Relaxed structures: R-3m CdCl2(0001) on R-3m KLuS2(0001)

2 cells of CdCl2(0001) on 2 of KLuS2(0001), with [1-210] along [11-20]; the film is strained by +2.3% and +2.3% in the plane and −2.1% along its normal. The learned potential PET-MAD placed the film on the substrate, for up to three pairs of terminations. DFT then relaxed up to 6 Å on each side of the interface, with the rest of the substrate held and the rest of the film rigid, and the same atoms of each slab alone.

The interface (8 Cd, 16 Cl, 6 K, 6 Lu and 12 S atoms), relaxed in r2SCAN+rVV10:
48
Lattice="-1.9641 3.4019 0 -5.8923 -3.4019 0 0 0 57.6" pbc="T T F"
K -3.948 -0.014 7.118
S -5.898 -1.136 9.007
S -1.962 -1.132 8.989
Lu -1.952 1.14 10.445
Lu -3.949 -2.278 10.469
S -3.921 0.005 11.921
S -0.009 -0.005 11.925
K -5.892 -1.134 14.051
K -1.964 -1.134 14.051
S -3.928 -2.268 16.226
S -1.964 1.134 16.226
Lu -3.928 0 17.677
Lu 0 0 17.677
S -5.892 -1.134 19.128
S -1.964 -1.134 19.128
K -3.928 -2.268 21.303
K -1.964 1.134 21.303
S -5.884 -3.396 23.458
S -3.936 -0.003 23.464
Lu -5.911 -1.143 24.933
Lu -1.948 -1.123 24.912
S -1.963 1.136 26.346
S -3.933 -2.269 26.352
K -3.922 0.006 28.27
Cl -5.864 -1.117 30.706
Cl -1.957 -1.129 30.683
Cd -1.929 1.155 32.116
Cd -3.921 -2.263 32.154
Cl -5.887 -3.398 33.501
Cl -3.889 0.023 33.489
Cl -3.913 -2.26 36.385
Cl -1.949 1.142 36.385
Cd -5.878 -3.392 37.78
Cd -3.914 0.009 37.78
Cl -5.878 -1.124 39.174
Cl -1.949 -1.124 39.174
Cl -5.877 -3.394 42.054
Cl -3.913 0.008 42.054
Cd -5.878 -1.125 43.448
Cd -1.95 -1.125 43.448
Cl -3.914 -2.258 44.842
Cl -1.949 1.144 44.842
Cl -5.885 -1.13 47.789
Cl -1.957 -1.13 47.789
Cd -3.921 -2.262 49.179
Cd -1.957 1.14 49.179
Cl -5.886 -3.397 50.573
Cl -3.922 0.005 50.573

The strained slab of R-3m CdCl2(0001) alone (8 Cd and 16 Cl atoms), relaxed in r2SCAN+rVV10:
24
Lattice="-1.9641 3.4019 0 -5.8923 -3.4019 0 0 0 33.6" pbc="T T F"
Cl -5.877 -1.125 6.841
Cl -1.949 -1.125 6.841
Cd -3.911 -2.258 8.239
Cd -1.947 1.144 8.239
Cl -5.876 -3.392 9.63
Cl -3.912 0.01 9.63
Cl -5.874 1.143 12.571
Cl -1.946 1.143 12.571
Cd -5.875 -3.392 13.966
Cd -3.911 0.01 13.966
Cl -5.875 -1.123 15.36
Cl -1.946 -1.123 15.36
Cl -7.838 0.009 18.239
Cl -3.91 0.009 18.239
Cd -5.875 -1.124 19.634
Cd -1.947 -1.124 19.634
Cl -3.911 -2.257 21.028
Cl -1.946 1.144 21.028
Cl -5.882 -1.129 23.975
Cl -3.918 2.272 23.975
Cd -3.918 -2.262 25.365
Cd -1.954 1.14 25.365
Cl -5.883 -3.396 26.759
Cl -3.919 0.006 26.759
